Relaxed surfaces of BaRhIn (P21/c)

Miller indices refer to the conventional cell with roughly a = 7.1 Å, b = 6.9 Å, c = 9.1 Å, beta = 126.0°. A slab's termination, or an adsorbate's site, needn't be the most stable one. Unless it was free, the lattice is the bulk crystal's, which may come from another functional.

A (100) slab with H added as an adsorbate (8 Ba, 1 H, 8 In and 8 Rh atoms), relaxed in RPBE with the first 14 atoms held:
25
Lattice="7.0392 0 0 0 9.2533 0 0 0 25.1558" pbc="T T F"
Ba 1.124 2 6.743
Ba 2.396 6.626 6.743
In 4.632 0.729 7.331
In 5.926 5.355 7.331
Rh 4.194 3.395 7.648
Rh 6.365 8.022 7.648
Rh 2.774 1.573 9.176
Rh 0.746 6.199 9.176
In 2.495 4.256 9.536
In 1.024 8.883 9.536
Ba 6.007 2.992 10.191
Ba 4.552 7.618 10.191
Ba 2.487 1.635 12.465
Ba 1.032 6.262 12.465
In 5.963 0.379 13.198
In 4.526 5.015 13.179
Rh 6.275 3.046 13.528
Rh 4.163 7.72 13.51
Rh 2.764 5.908 15.027
Rh 0.414 1.212 15.299
In 1.108 3.87 15.323
In 2.301 8.58 15.356
Ba 4.63 2.595 16.008
Ba 5.85 7.294 15.987
H 6.914 0.562 16.725

A (100) slab with H added as an adsorbate (8 Ba, 1 H, 8 In and 8 Rh atoms), relaxed in RPBE with the first 14 atoms held:
25
Lattice="7.0392 0 0 0 9.2533 0 0 0 25.1558" pbc="T T F"
Ba 1.124 2 6.743
Ba 2.396 6.626 6.743
In 4.632 0.729 7.331
In 5.926 5.355 7.331
Rh 4.194 3.395 7.648
Rh 6.365 8.022 7.648
Rh 2.774 1.573 9.176
Rh 0.746 6.199 9.176
In 2.495 4.256 9.536
In 1.024 8.883 9.536
Ba 6.007 2.992 10.191
Ba 4.552 7.618 10.191
Ba 2.487 1.635 12.465
Ba 1.032 6.262 12.465
In 6.003 0.389 13.108
In 4.492 5.005 13.286
Rh 6.287 3.093 13.475
Rh 4.273 7.683 13.489
Rh 0.674 1.227 15
Rh 2.675 5.991 15.138
In 1.245 3.812 15.223
In 2.504 8.639 15.368
Ba 6.099 7.279 15.864
Ba 4.787 2.504 15.954
H 1.687 5.957 16.462

A (100) slab with OH added as an adsorbate (8 Ba, 1 H, 8 In, 1 O and 8 Rh atoms), relaxed in RPBE with the first 14 atoms held:
26
Lattice="7.0392 0 0 0 9.2533 0 0 0 25.1558" pbc="T T F"
Ba 1.124 2 6.743
Ba 2.396 6.626 6.743
In 4.632 0.729 7.331
In 5.926 5.355 7.331
Rh 4.194 3.395 7.648
Rh 6.365 8.022 7.648
Rh 2.774 1.573 9.176
Rh 0.746 6.199 9.176
In 2.495 4.256 9.536
In 1.024 8.883 9.536
Ba 6.007 2.992 10.191
Ba 4.552 7.618 10.191
Ba 2.487 1.635 12.465
Ba 1.032 6.262 12.465
In 5.996 0.339 13.09
In 4.596 4.973 13.252
Rh 6.342 3.025 13.409
Rh 4.222 7.671 13.45
Rh 0.68 1.261 14.916
Rh 2.816 5.871 15.004
In 2.293 8.48 15.218
In 1.113 3.898 15.294
Ba 4.675 2.346 16.133
Ba 5.809 7.51 16.183
O 4.799 0.186 17.497
H 4.085 0.014 18.132

A (100) slab (8 Ba, 8 In and 8 Rh atoms), relaxed in RPBE with the first 14 atoms held:
24
Lattice="7.0392 0 0 0 9.2533 0 0 0 25.1558" pbc="T T F"
Ba 1.124 2 6.743
Ba 2.396 6.626 6.743
In 4.632 0.729 7.331
In 5.926 5.355 7.331
Rh 4.194 3.395 7.648
Rh 6.365 8.022 7.648
Rh 2.774 1.573 9.176
Rh 0.746 6.199 9.176
In 2.495 4.256 9.536
In 1.024 8.883 9.536
Ba 6.007 2.992 10.191
Ba 4.552 7.618 10.191
Ba 2.487 1.635 12.465
Ba 1.032 6.262 12.465
In 6.014 0.387 13.117
In 4.544 5.018 13.113
Rh 6.294 3.075 13.48
Rh 4.256 7.706 13.481
Rh 0.67 1.237 15.008
Rh 2.846 5.865 15.001
In 1.128 3.894 15.329
In 2.397 8.528 15.337
Ba 4.664 2.63 15.906
Ba 5.905 7.263 15.909

A (100) slab with O added as an adsorbate (8 Ba, 8 In, 1 O and 8 Rh atoms), relaxed in RPBE with the first 14 atoms held:
25
Lattice="7.0392 0 0 0 9.2533 0 0 0 25.1558" pbc="T T F"
Ba 1.124 2 6.743
Ba 2.396 6.626 6.743
In 4.632 0.729 7.331
In 5.926 5.355 7.331
Rh 4.194 3.395 7.648
Rh 6.365 8.022 7.648
Rh 2.774 1.573 9.176
Rh 0.746 6.199 9.176
In 2.495 4.256 9.536
In 1.024 8.883 9.536
Ba 6.007 2.992 10.191
Ba 4.552 7.618 10.191
Ba 2.487 1.635 12.465
Ba 1.032 6.262 12.465
In 5.992 0.316 13.061
In 4.602 4.913 13.28
Rh 6.361 2.979 13.375
Rh 4.239 7.602 13.352
Rh 0.731 1.178 14.883
Rh 2.757 5.895 14.89
In 1.131 3.834 15.238
In 2.575 8.572 15.468
Ba 5.898 7.539 16.124
Ba 4.668 2.307 16.198
O 4.324 0.002 16.653

A (100) slab with O added as an adsorbate (8 Ba, 8 In, 1 O and 8 Rh atoms), relaxed in RPBE with the first 14 atoms held:
25
Lattice="7.0392 0 0 0 9.2533 0 0 0 25.1558" pbc="T T F"
Ba 1.124 2 6.743
Ba 2.396 6.626 6.743
In 4.632 0.729 7.331
In 5.926 5.355 7.331
Rh 4.194 3.395 7.648
Rh 6.365 8.022 7.648
Rh 2.774 1.573 9.176
Rh 0.746 6.199 9.176
In 2.495 4.256 9.536
In 1.024 8.883 9.536
Ba 6.007 2.992 10.191
Ba 4.552 7.618 10.191
Ba 2.487 1.635 12.465
Ba 1.032 6.262 12.465
In 4.57 4.961 13.194
In 5.984 0.325 13.313
Rh 6.386 3.045 13.447
Rh 4.232 7.614 13.478
Rh 0.798 1.301 14.978
In 1.269 3.943 15.205
Rh 3.112 5.829 15.34
In 2.403 8.466 15.271
Ba 4.743 2.822 16.227
Ba 6.066 7.011 16.214
O 4.627 5.163 16.637

A (100) slab with CO added as an adsorbate (8 Ba, 1 C, 8 In, 1 O and 8 Rh atoms), relaxed in RPBE with the first 14 atoms held:
26
Lattice="7.0392 0 0 0 9.2533 0 0 0 25.1558" pbc="T T F"
Ba 1.124 2 6.743
Ba 2.396 6.626 6.743
In 4.632 0.729 7.331
In 5.926 5.355 7.331
Rh 4.194 3.395 7.648
Rh 6.365 8.022 7.648
Rh 2.774 1.573 9.176
Rh 0.746 6.199 9.176
In 2.495 4.256 9.536
In 1.024 8.883 9.536
Ba 6.007 2.992 10.191
Ba 4.552 7.618 10.191
Ba 2.487 1.635 12.465
Ba 1.032 6.262 12.465
In 6.012 0.381 13.146
In 4.554 4.993 13.31
Rh 6.363 3.08 13.455
Rh 4.279 7.652 13.532
Rh 0.732 1.251 15.008
In 1.279 3.88 15.209
In 2.512 8.592 15.357
Rh 3.083 5.881 15.502
Ba 6.059 7.337 15.98
Ba 4.817 2.608 16.053
C 3.456 5.326 17.206
O 3.905 4.853 18.211

A (100) slab with O added as an adsorbate (8 Ba, 8 In, 1 O and 8 Rh atoms), relaxed in r2SCAN with the first 12 atoms held:
25
Lattice="6.8585 0 0 0 9.1467 0 0 0 24.9018" pbc="T T F"
Ba 1.029 2.029 6.704
Ba 2.401 6.603 6.704
In 4.474 0.721 7.322
In 5.813 5.294 7.322
Rh 4.148 3.345 7.629
Rh 6.14 7.918 7.629
Rh 2.649 1.589 9.096
Rh 0.78 6.163 9.096
In 2.478 4.235 9.451
In 0.951 8.808 9.451
Ba 5.907 2.941 10.11
Ba 4.381 7.514 10.11
Ba 2.51 1.641 12.276
Ba 0.956 6.288 12.34
In 5.887 0.319 12.873
In 4.455 4.866 13.094
Rh 6.171 2.951 13.174
Rh 4.173 7.522 13.161
Rh 0.775 1.196 14.628
Rh 2.666 5.867 14.669
In 1.109 3.81 14.972
In 2.556 8.497 15.221
Ba 4.552 2.315 15.944
Ba 5.817 7.44 15.894
O 4.252 0.01 16.374

A (100) slab with O added as an adsorbate (8 Ba, 8 In, 1 O and 8 Rh atoms), relaxed in r2SCAN with the first 12 atoms held:
25
Lattice="6.8585 0 0 0 9.1467 0 0 0 24.9018" pbc="T T F"
Ba 1.029 2.029 6.704
Ba 2.401 6.603 6.704
In 4.474 0.721 7.322
In 5.813 5.294 7.322
Rh 4.148 3.345 7.629
Rh 6.14 7.918 7.629
Rh 2.649 1.589 9.096
Rh 0.78 6.163 9.096
In 2.478 4.235 9.451
In 0.951 8.808 9.451
Ba 5.907 2.941 10.11
Ba 4.381 7.514 10.11
Ba 2.523 1.677 12.192
Ba 0.881 6.169 12.294
In 5.895 0.317 12.982
In 4.39 4.871 13.093
Rh 4.122 7.563 13.206
Rh 6.118 2.941 13.267
Rh 2.6 5.895 14.703
In 2.222 8.506 14.871
In 1.07 3.806 15
Rh 0.434 1.214 15.076
Ba 4.318 2.353 15.938
Ba 5.68 7.339 15.949
O 5.788 0.533 16.293

A (100) slab (8 Ba, 8 In and 8 Rh atoms), relaxed in r2SCAN with the first 12 atoms held:
24
Lattice="6.8585 0 0 0 9.1467 0 0 0 24.9018" pbc="T T F"
Ba 1.029 2.029 6.704
Ba 2.401 6.603 6.704
In 4.474 0.721 7.322
In 5.813 5.294 7.322
Rh 4.148 3.345 7.629
Rh 6.14 7.918 7.629
Rh 2.649 1.589 9.096
Rh 0.78 6.163 9.096
In 2.478 4.235 9.451
In 0.951 8.808 9.451
Ba 5.907 2.941 10.11
Ba 4.381 7.514 10.11
Ba 2.476 1.634 12.291
Ba 0.947 6.21 12.291
In 4.376 4.927 12.948
In 5.905 0.351 12.961
Rh 6.07 2.997 13.299
Rh 4.204 7.572 13.304
Rh 0.735 1.236 14.761
Rh 2.713 5.803 14.776
In 1.038 3.86 15.073
In 2.385 8.426 15.08
Ba 4.455 2.558 15.703
Ba 5.83 7.129 15.706

A (100) slab with O2H added as an adsorbate (8 Ba, 1 H, 8 In, 2 O and 8 Rh atoms), relaxed in r2SCAN with the first 12 atoms held:
27
Lattice="6.8585 0 0 0 9.1467 0 0 0 24.9018" pbc="T T F"
Ba 1.029 2.029 6.704
Ba 2.401 6.603 6.704
In 4.474 0.721 7.322
In 5.813 5.294 7.322
Rh 4.148 3.345 7.629
Rh 6.14 7.918 7.629
Rh 2.649 1.589 9.096
Rh 0.78 6.163 9.096
In 2.478 4.235 9.451
In 0.951 8.808 9.451
Ba 5.907 2.941 10.11
Ba 4.381 7.514 10.11
Ba 2.514 1.676 12.271
Ba 0.927 6.224 12.308
In 5.89 0.318 12.971
In 4.41 4.874 13.024
Rh 4.192 7.527 13.211
Rh 6.113 2.96 13.256
Rh 0.803 1.273 14.657
Rh 2.69 5.831 14.729
In 1.032 3.882 15.039
In 2.376 8.422 14.976
Ba 4.413 2.468 15.947
Ba 5.774 7.24 15.93
H 6.621 0.777 16.468
O 4.721 0.159 16.799
O 6.048 0.605 17.306

A (011) slab (12 Ba, 12 In and 12 Rh atoms), relaxed in r2SCAN+rVV10:
36
Lattice="6.931 0 0 1.4799 9.9592 0 0 0 30.233" pbc="T T F"
Ba 4.592 1.104 8.136
Ba 4.95 6.632 8.735
Rh 3.439 4.088 9.033
In 2.634 9.597 8.994
Rh 7.507 8.2 9.804
In 1.529 5.786 9.859
In 5.572 3.495 10.434
Rh 6.245 0.959 10.467
In 5.702 9.418 11.316
Ba 1.921 2.435 11.358
Rh 3.599 5.037 11.466
Ba 2.33 8.37 12.415
Ba 6.06 6.171 12.858
Ba 5.112 2.115 13.77
Rh 4.843 9.588 13.776
In 2.687 5.051 13.889
In 1.592 1.246 14.916
Rh 0.64 3.654 14.867
In 6.819 8.713 15.317
Rh 7.771 6.305 15.366
In 5.724 4.908 16.344
Rh 3.568 0.372 16.457
Ba 3.299 7.844 16.463
Ba 2.351 3.788 17.375
Ba 6.081 1.589 17.818
Rh 4.812 4.923 18.767
In 2.709 0.541 18.917
Ba 6.49 7.524 18.875
In 2.839 6.464 19.799
Rh 2.166 9.001 19.766
Rh 0.904 1.759 20.429
In 6.882 4.173 20.374
In 5.777 0.363 21.239
Rh 4.972 5.871 21.2
Ba 3.461 3.327 21.498
Ba 3.819 8.855 22.097

A (11-1) slab (12 Ba, 12 In and 12 Rh atoms), relaxed in r2SCAN+rVV10:
36
Lattice="7.447 0 0 -1.3774 9.5948 0 0 0 29.623" pbc="T T F"
In -0.494 7.712 7.852
Ba 3.155 7.913 8.132
Ba 0.161 4.256 9.215
In 4.036 4.359 9.257
Rh 5.41 6.523 9.578
Rh 5.065 1.934 9.96
Rh 0.482 7.656 10.276
Ba 7.067 0.407 10.586
Rh 2.507 2.74 10.6
In 3.211 0.229 10.774
Ba 2.682 6.405 12.068
In 6.336 6.451 12.05
In 1.029 3.089 12.664
Ba 4.691 3.075 12.818
In 4.106 9.27 14.024
Ba 0.261 9.207 14.127
Rh 4.884 6.752 14.198
Rh 6.984 1.752 14.425
Rh 1.84 3.01 15.198
Rh 2.563 7.606 15.425
Ba -0.261 5.15 15.496
In 3.341 5.087 15.599
Ba 4.133 1.687 16.805
In 0.349 1.673 16.959
In 1.111 7.907 17.573
Ba 4.765 7.953 17.555
In 5.613 4.533 18.849
Rh 6.317 2.023 19.023
Ba 1.757 4.356 19.037
Rh -0.482 6.702 19.347
Rh 3.759 2.828 19.663
Rh 2.037 7.834 20.045
In 4.789 0.404 20.366
Ba 1.216 0.507 20.408
Ba 4.292 6.445 21.491
In 0.494 6.645 21.771

A (11-2) slab (12 Ba, 12 In and 12 Rh atoms), relaxed in r2SCAN+rVV10 with the first 14 atoms held:
36
Lattice="9.6932 0 0 -3.6791 9.3724 0 0 0 27.4716" pbc="T T F"
In 1.981 6.931 11.673
In -1.543 5.228 12.025
Ba 5.573 7.727 12.836
Rh 1.483 0.76 12.92
In 4.099 1.212 12.856
Rh 2.274 8.874 13.461
Ba 1.503 3.723 13.683
Ba 7.57 2.103 13.789
Rh 3.119 6.325 14.011
In 4.973 4.615 14.615
Rh 7.59 5.067 14.552
Ba -0.18 7.472 14.636
In 0.922 0.599 15.446
In 3.413 8.268 15.798
In 6.72 4.32 8.005
In 4.77 7.184 8.842
Ba 0.704 4.628 8.983
Rh 2.215 7.319 9.19
Ba 6.341 0.721 9.766
Rh 6.829 6.065 9.9
Ba -1.149 8.519 9.938
Rh 7.869 3.39 10.184
In 0.042 1.704 10.876
Rh 2.647 2.294 10.946
Ba 4.485 4.283 10.886
Rh 6.425 3.532 16.526
Ba 4.587 1.544 16.585
In -0.663 4.123 16.596
Rh 1.204 2.437 17.287
Ba 6.542 6.681 17.534
Rh -1.436 9.134 17.572
Ba 2.731 5.106 17.705
Rh 3.178 7.88 18.282
Ba 8.368 1.199 18.489
In 0.623 8.016 18.629
In 2.352 1.507 19.467

A (12-3) slab (32 Ba, 32 In and 32 Rh atoms), relaxed in r2SCAN+rVV10:
96
Lattice="10.0686 0 0 2.5232 15.222 0 0 0 35.001" pbc="T T F"
In 7.66 14.601 7.958
Ba 5.926 11.405 8.467
Ba 10.884 11.983 9.072
In 8.816 0.626 9.289
Rh 3.812 10.831 9.723
Rh 9.711 2.968 9.969
Rh 9.284 14.378 9.956
Ba 2.13 1.625 10.14
Ba 7.795 5.495 10.243
Rh 6.442 14.267 10.245
In 8.447 9.364 10.321
In 3.959 13.388 10.411
In 2.1 9.177 11.094
Ba 5.989 1.714 11.203
Ba 1.881 5.431 11.186
In 8.03 12.546 11.458
Rh 10.08 7.754 11.615
Rh 4.699 3.892 11.921
Rh 2.703 11.616 11.995
Rh 7.398 7.728 12.187
Ba 5.436 10.104 12.427
In 9.4 2.875 12.485
In 5.154 6.464 12.452
Ba 11.157 14.114 12.621
In 3.143 2.558 13.58
In 9.093 6.274 13.612
Ba 9.623 10.114 13.62
Ba 5.361 14.079 13.567
Rh 0.933 1.28 13.9
Rh 8.106 12.745 14.075
Rh 3.729 5.06 14.219
Rh 8.319 1.33 14.392
In 2.799 11.462 14.586
Ba 6.491 3.751 14.715
Ba 2.25 7.628 14.726
In 6.075 0.075 14.762
Ba 10.58 3.725 15.79
Ba 6.345 7.578 15.763
In 6.67 11.289 15.755
In 12.488 15.133 15.93
Rh 4.45 10.017 16.109
Rh 9.004 6.282 16.231
Rh 7.257 13.777 16.478
Rh 1.808 10.003 16.621
In 3.774 4.994 16.838
In 9.663 8.719 17.011
Ba 10.014 12.465 16.953
Ba 3.186 1.128 17.055
Ba 4.04 12.436 17.946
Ba 7.282 1.099 18.048
In 7.632 4.845 17.99
In 3.453 8.57 18.163
Rh 5.419 3.562 18.38
Rh 2.493 15.01 18.523
Rh 8.292 7.283 18.77
Rh 2.777 3.548 18.892
In 7.33 13.653 19.071
In 0.557 2.275 19.246
Ba 10.951 5.987 19.238
Ba 6.716 9.839 19.211
In 11.221 13.489 20.239
Ba 4.977 5.937 20.275
Ba 10.804 9.813 20.286
In 4.428 2.102 20.415
Rh 8.976 12.234 20.609
Rh 3.497 8.504 20.782
Rh 9.19 0.819 20.926
Rh 6.294 12.285 21.101
Ba 7.672 3.45 21.381
In 8.202 7.291 21.389
In 4.084 11.006 21.421
Ba 4.389 14.707 21.434
Ba 8.662 14.673 22.38
In 2.073 7.1 22.549
In 7.896 10.689 22.516
Ba 1.791 3.46 22.574
Rh 9.897 5.836 22.814
Rh 4.524 1.948 23.006
Rh 2.527 9.672 23.08
Rh 7.216 5.81 23.386
In 9.265 1.018 23.543
Ba 5.346 8.134 23.815
Ba 11.307 11.85 23.798
In 5.126 4.387 23.907
In 3.268 0.176 24.59
In 8.848 4.2 24.68
Ba 9.501 8.07 24.758
Rh 3.308 14.519 24.756
Ba 5.097 11.939 24.861
Rh 7.584 10.596 25.032
Rh 10.535 14.408 25.045
Rh 3.414 2.733 25.278
In 8.48 12.938 25.712
Ba 6.411 1.581 25.928
Ba 1.301 2.159 26.534
In 12.159 14.185 27.043

A (001) slab (8 Ba, 8 In and 8 Rh atoms), relaxed in r2SCAN+rVV10 with the first 9 atoms held:
24
Lattice="6.7764 0 0 0 6.931 0 0 0 30.2872" pbc="T T F"
Ba 4.322 5.088 12.877
In 5.829 1.537 12.987
Rh 0.714 3.572 13.378
Rh 4.102 0.633 14.697
In 2.44 2.668 15.089
Ba 0.934 6.048 15.198
Ba 5.843 2.363 16.526
In 4.336 5.743 16.636
Rh 2.674 0.847 17.027
Ba 1.323 4.33 8.216
Ba 5.676 0.84 9.326
In 4.567 4.383 9.36
Rh 2.686 6.165 9.731
Rh 6.24 3.268 10.973
In 0.911 5.479 11.504
Ba 2.449 1.834 11.588
Ba 2.336 3.698 18.368
Rh 6.016 4.878 18.415
In 1.053 6.892 19.083
Rh 3.475 1.255 19.5
In 5.694 2.635 20.022
Rh 0.673 4.546 20.588
Ba 4.536 6.011 20.983
In 2.019 2.396 21.39

A (001) slab (12 Ba, 12 In and 12 Rh atoms), relaxed in r2SCAN+rVV10 with the first 9 atoms held:
36
Lattice="6.7764 0 0 0 6.931 0 0 0 37.5856" pbc="T T F"
Ba 5.843 2.363 16.526
In 4.336 5.743 16.636
Rh 2.674 0.847 17.027
Rh 6.062 4.839 18.346
In 0.948 6.874 18.738
Ba 2.455 3.322 18.848
Ba 4.322 6.568 20.175
In 5.829 3.017 20.285
Rh 0.714 5.052 20.677
Ba 1.34 4.321 8.224
Ba 5.702 0.847 9.323
In 4.583 4.398 9.379
Rh 2.697 6.176 9.72
Rh 6.267 3.274 10.972
In 0.932 5.499 11.51
Ba 2.492 1.823 11.596
Ba 4.353 5.056 12.913
In 5.892 1.499 12.963
Rh 0.742 3.576 13.363
Rh 4.123 0.63 14.674
In 2.443 2.661 15.096
Ba 0.942 6.047 15.22
Rh 4.27 2.048 22.145
In 2.454 3.95 22.23
Ba 0.983 0.608 22.605
Ba 5.935 4.082 23.681
Rh 2.53 2.373 24.359
In 4.674 0.882 24.557
Ba 2.671 5.123 25.562
Rh 6.301 6.214 25.739
In 1.254 1.312 26.497
Rh 3.77 2.527 26.731
In 5.985 3.905 27.255
Rh 0.951 5.837 27.86
Ba 4.775 0.38 28.35
In 2.368 3.762 28.621

A (110) slab (12 Ba, 12 In and 12 Rh atoms), relaxed in r2SCAN+rVV10 with the first 12 atoms held:
36
Lattice="9.1094 0 0 4.1475 8.7611 0 0 0 28.1997" pbc="T T F"
Ba 2.513 4.734 12.195
Ba 10.337 8.723 12.674
Rh 2.943 1.816 13.01
In 9.41 1.807 13.39
Rh 5.759 5.429 13.947
In 8.402 5.799 13.864
In 4.855 2.962 14.336
Rh 7.498 3.332 14.253
In 3.847 6.954 14.81
Rh 10.314 6.945 15.189
Ba 2.92 0.038 15.526
Ba 10.744 4.027 16.005
Ba 7.829 7.814 7.842
Ba 10.03 3.641 8.616
In 4.459 5.52 8.894
Rh 7.062 5.363 9.102
In 8.204 0.17 9.546
Rh 11.296 6.479 9.617
Rh 9.679 8.671 9.903
In 3.576 1.569 10.434
In 8.872 6.272 10.73
Rh 0.94 1.555 10.798
Ba 6.822 3.34 11.197
Ba 5.754 7.514 11.661
Ba 7.503 1.247 16.538
Ba 6.435 5.421 17.003
Rh 12.316 7.206 17.402
In 4.384 2.49 17.47
In 9.681 7.192 17.766
Rh 3.578 0.09 18.297
Rh 1.961 2.282 18.582
In 5.053 8.591 18.654
Rh 6.195 3.398 19.098
In 8.798 3.242 19.306
Ba 3.227 5.12 19.584
Ba 5.428 0.947 20.358

A (111) slab (16 Ba, 16 In and 16 Rh atoms), relaxed in r2SCAN+rVV10:
48
Lattice="9.6932 0 0 0.8396 11.3223 0 0 0 29.9106" pbc="T T F"
Ba 2.684 1.359 8.411
Rh 2.485 5.075 9.216
In 1.632 7.56 9.564
Rh 2.116 10.068 9.919
Ba 9.233 4.508 10.1
Ba 4.952 6.4 10.183
In 4.634 10 10.548
In 9.536 0.861 10.554
Ba 8.173 9.447 10.963
Rh 2.428 0.958 11.15
In 3.134 3.473 11.187
Rh 1.829 5.78 11.64
Rh 7.708 1.637 12.195
In 6.445 3.946 12.549
Rh 7.023 6.472 12.518
Ba 1.984 9.337 12.788
In 9.572 6.512 13.139
Ba 4.491 0.951 13.303
In 5.537 8.529 13.382
Ba 0.449 2.786 13.565
Rh 8.165 8.678 13.818
In 8.752 11.203 14.137
Ba 3.466 5.586 14.243
Rh 6.786 2.289 14.658
Rh 3.747 9.034 15.252
Ba 7.067 5.736 15.668
In 1.781 0.12 15.774
Rh 2.367 2.644 16.093
Ba 10.084 8.537 16.346
In 4.996 2.794 16.529
Ba 6.042 10.371 16.608
In 0.96 4.81 16.771
Ba 8.549 1.985 17.122
Rh 3.51 4.85 17.393
In 4.088 7.376 17.362
Rh 2.825 9.686 17.716
Rh 8.704 5.543 18.271
In 7.399 7.849 18.724
Rh 8.105 10.364 18.76
Ba 2.36 1.876 18.948
In 5.899 1.323 19.363
In 0.997 10.461 19.356
Ba 5.581 4.923 19.727
Ba 1.3 6.814 19.811
Rh 8.417 1.255 19.992
In 8.901 3.762 20.346
Rh 8.048 6.248 20.694
Ba 7.848 9.963 21.499

A (10-2) slab (12 Ba, 12 In and 12 Rh atoms), relaxed in r2SCAN+rVV10:
36
Lattice="6.7764 0 0 0 11.136 0 0 0 28.303" pbc="T T F"
Ba 5.853 1.512 8.096
Ba 4.311 7.08 8.096
Rh 4.099 3.746 8.616
Rh 6.065 9.314 8.616
In 2.513 1.838 9.36
In 0.875 7.406 9.36
In 6.076 4.487 10.062
In 4.089 10.055 10.062
Rh 0.641 2.404 11.07
Rh 2.748 7.972 11.07
Ba 2.6 4.856 11.293
Ba 0.788 10.424 11.293
Ba 4.371 1.654 12.521
Ba 5.794 7.222 12.521
Rh 6.141 4.182 12.746
Rh 4.023 9.75 12.746
In 0.982 2.298 13.697
In 2.406 7.866 13.697
In 4.37 4.602 14.606
In 5.794 10.17 14.606
Rh 2.753 2.718 15.557
Rh 0.635 8.286 15.557
Ba 0.983 5.247 15.782
Ba 2.405 10.815 15.782
Ba 5.988 2.045 17.01
Ba 4.176 7.613 17.01
Rh 4.029 4.496 17.233
Rh 6.136 10.064 17.233
In 2.688 2.413 18.241
In 0.7 7.981 18.241
In 5.902 5.062 18.943
In 4.263 10.63 18.943
Rh 0.711 3.155 19.687
Rh 2.677 8.723 19.687
Ba 2.465 5.388 20.207
Ba 0.923 10.956 20.207

A (10-1) slab (8 Ba, 8 In and 8 Rh atoms), relaxed in r2SCAN+rVV10:
24
Lattice="6.7764 0 0 0 7.447 0 0 0 29.1319" pbc="T T F"
Rh 6.201 1.894 8.426
In 4.398 3.487 9.233
Ba 4.237 7.404 9.197
Ba 1.002 4.418 9.486
In 0.849 0.829 10.245
Rh 2.678 2.53 11.075
Rh 4.071 5.064 11.292
In 5.986 6.478 12.375
Ba 5.735 2.84 12.672
In 2.335 4.192 13.078
Ba 2.519 0.337 13.287
Rh 0.665 5.597 14.454
Rh 6.111 0.473 14.678
Ba 4.257 5.732 15.845
In 4.441 1.877 16.054
Ba 1.041 3.229 16.459
In 0.79 7.038 16.757
Rh 2.706 1.005 17.84
Rh 4.098 3.54 18.057
In 5.927 5.241 18.887
Ba 5.775 1.651 19.646
In 2.379 2.583 19.899
Ba 2.539 6.112 19.935
Rh 0.576 4.176 20.706

A (11-3) slab (24 Ba, 24 In and 24 Rh atoms), relaxed in r2SCAN+rVV10:
72
Lattice="9.6932 0 0 1.2768 12.973 0 0 0 30.8875" pbc="T T F"
In 9.37 4.188 8.131
Ba 5.175 11.011 8.154
In 1.09 0.895 8.317
Rh 6.855 4.653 8.53
Ba 7.287 7.444 8.461
Ba 3.379 5.867 8.745
Rh 8.315 9.906 8.738
In 1.043 9.006 8.814
Ba 5.367 2.068 8.872
Rh 3.712 9.02 8.92
In 9.321 12.3 9.048
Rh 1.795 3.258 9.284
Rh 2.956 0.911 10.226
In 6.44 4.89 11.024
Ba 9.158 2.303 11.085
Rh 2.376 8.283 11.068
In 5.068 8.569 11.101
Ba 2.601 11.409 11.15
Rh 7.415 0.082 11.495
In 6.056 12.558 11.52
In 3.105 3.213 11.622
Ba 10.213 5.945 11.709
Ba 8.526 9.826 11.721
Rh 6.92 7.202 12.238
Rh 7.861 4.871 13.316
In 1.976 8.821 13.594
Ba 4.442 6.139 13.685
Ba 6.205 2.363 13.778
Rh 7.413 12.272 13.796
In 10.049 12.602 13.761
Rh 2.672 3.762 14.153
Ba 2.62 0.774 14.343
In 9.767 3.519 14.455
Ba 5.572 9.891 14.532
In 8.128 7.191 14.595
Rh 2.244 11.17 14.854
Rh 3.149 8.859 16.033
In 6.959 12.839 16.293
In 4.042 3.537 16.433
Ba 9.515 10.138 16.356
Ba 1.496 6.283 16.544
Rh 1.444 3.294 16.734
Ba 7.604 4.694 17.109
In 5.038 7.427 17.126
Rh 7.674 7.758 17.091
Ba 9.368 0.917 17.202
In 3.417 11.208 17.293
Rh 5.948 2.185 17.572
Rh 8.167 12.828 18.649
Ba 3.596 1.111 19.178
Ba 6.561 10.203 19.167
In 1.011 3.843 19.265
Rh 6.395 6.974 19.393
In 9.031 7.471 19.368
Ba 2.792 8.62 19.737
Ba 4.651 4.754 19.802
In 10.018 11.461 19.786
Rh 3.017 11.746 19.82
In 7.369 2.166 19.863
Rh 1.16 6.145 20.662
Rh 2.322 3.798 21.603
In 5.765 7.729 21.839
Ba 8.442 4.988 22.015
Rh 1.681 11.009 21.968
Ba 0.737 1.189 22.143
Rh 6.771 10.123 22.149
In 4.351 11.024 22.074
Rh 6.954 2.403 22.358
Ba 7.799 12.586 22.426
In 3.026 6.162 22.571
Ba 9.911 9.018 22.734
In 4.439 2.869 22.756

A (012) slab (16 Ba, 16 In and 16 Rh atoms), relaxed in r2SCAN+rVV10 with the first 20 atoms held:
48
Lattice="6.931 0 0 1.4799 15.393 0 0 0 28.1675" pbc="T T F"
Ba 6.568 11.903 11.898
In 5.743 4.246 12.001
In 6.874 8.226 12.246
Ba 6.048 0.594 12.335
Ba 2.363 2.867 12.619
In 3.017 10.628 12.709
In 4.148 14.608 12.953
Ba 3.322 6.951 13.057
Rh 2.113 12.959 13.396
Rh 5.052 9.351 13.842
Rh 4.839 3.537 14.326
Rh 2.327 15.321 14.771
Ba 6.568 5.936 15.111
In 7.223 13.672 15.214
In 6.874 2.259 15.459
Ba 7.528 10.02 15.548
Ba 3.843 12.294 15.832
In 3.017 4.662 15.922
In 4.148 8.642 16.166
Ba 3.322 0.984 16.27
Rh 3.494 0.056 8.069
Ba 5.002 2.347 8.549
In 5.939 10.105 8.902
In 7.004 14.144 9.008
Ba 5.936 6.424 9.276
Rh 7.888 11.729 9.319
In 1.572 1.203 9.416
Ba 2.4 8.839 9.485
In 2.566 5.01 9.626
Ba 3.445 12.916 9.599
Rh 0.531 3.433 10.17
Rh 5.1 15.271 10.645
Rh 4.751 9.377 11.097
Rh 0.824 5.93 11.424
Rh 2.136 6.957 16.744
Rh 5.139 3.51 17.07
Rh 6.271 13.009 17.522
Rh 2.429 9.455 17.998
In 7.324 7.878 18.542
Ba 7.926 15.364 18.569
Ba 0.56 4.048 18.683
Rh 2.002 1.158 18.848
In 1.388 11.684 18.752
Ba 3.955 6.463 18.891
In 4.367 14.136 19.159
In 3.952 2.783 19.266
Ba 4.889 10.54 19.619
Rh 6.397 12.831 20.098
